Relaxed structures from a DFT study of one Rh atom on free-standing graphene with a divacancy whose 4 rim atoms are replaced by N

They can include metastable forms and reference structures, such as a clean host or a free molecule. Learned potentials proposed many of the starting structures, and made any amorphous part.

A slab (C66N4Rh, net moment 2 μB), relaxed in r2SCAN+rVV10:
71
Lattice="14.7285 0 0 -7.3642 12.7552 0 0 0 14" pbc="T T F"
Rh -0.001 0 6.96
C 9.226 0.337 6.995
C 11.718 0.268 6.986
C 4.277 0.388 6.983
C 6.748 0.357 6.992
N 1.871 0.489 6.965
C 11.76 1.713 6.984
C 4.318 1.801 6.995
C 6.777 1.77 7
C 9.254 1.75 6.996
N -0.515 1.866 6.967
C 1.899 1.852 6.979
C 10.512 2.434 6.994
C 3.104 2.535 6.998
C 5.551 2.488 7.005
C 8.019 2.464 7.004
C 12.99 2.472 6.98
C 0.652 2.571 6.98
C -1.804 3.899 6.992
C 3.091 3.943 7.017
C 5.546 3.9 7.022
C 8.008 3.879 7.014
C 10.475 3.865 7.001
C 0.641 3.957 6.999
C -0.602 4.641 7
C 1.867 4.649 7.017
C 4.318 4.617 7.029
C 6.775 4.591 7.026
C 9.239 4.578 7.012
C 11.685 4.596 7
C -3.067 6.024 7.004
C 1.837 6.049 7.027
C 4.296 6.022 7.04
C 6.759 6.002 7.033
C 9.219 6.001 7.016
C -0.623 6.052 7.008
C 3.065 6.733 7.037
C 5.525 6.706 7.039
C 7.985 6.704 7.024
C 10.428 6.732 7.008
C -1.858 6.755 7.004
C 0.602 6.754 7.018
C 3.043 8.139 7.034
C 5.495 8.106 7.033
C 7.963 8.115 7.015
C -4.323 8.159 7.002
C -1.878 8.178 7.002
C 0.586 8.164 7.017
C 4.27 8.813 7.031
C 6.721 8.799 7.017
C -3.114 8.891 6.996
C -0.647 8.876 7.005
C 1.816 8.856 7.022
C 9.166 8.857 7.001
C 4.257 10.221 7.014
C 6.709 10.184 6.997
C -5.629 10.283 6.986
C -3.15 10.322 6.987
C -0.658 10.292 6.997
C 1.811 10.268 7.011
C 5.463 10.904 6.997
N 7.876 10.889 6.979
C -4.398 11.042 6.979
C -1.893 11.005 6.988
C 0.585 10.986 7
C 3.044 10.955 7.008
N 5.49 12.267 6.98
C -1.864 12.419 6.986
C 0.614 12.399 6.995
C 3.085 12.367 6.996
C -4.356 12.487 6.974
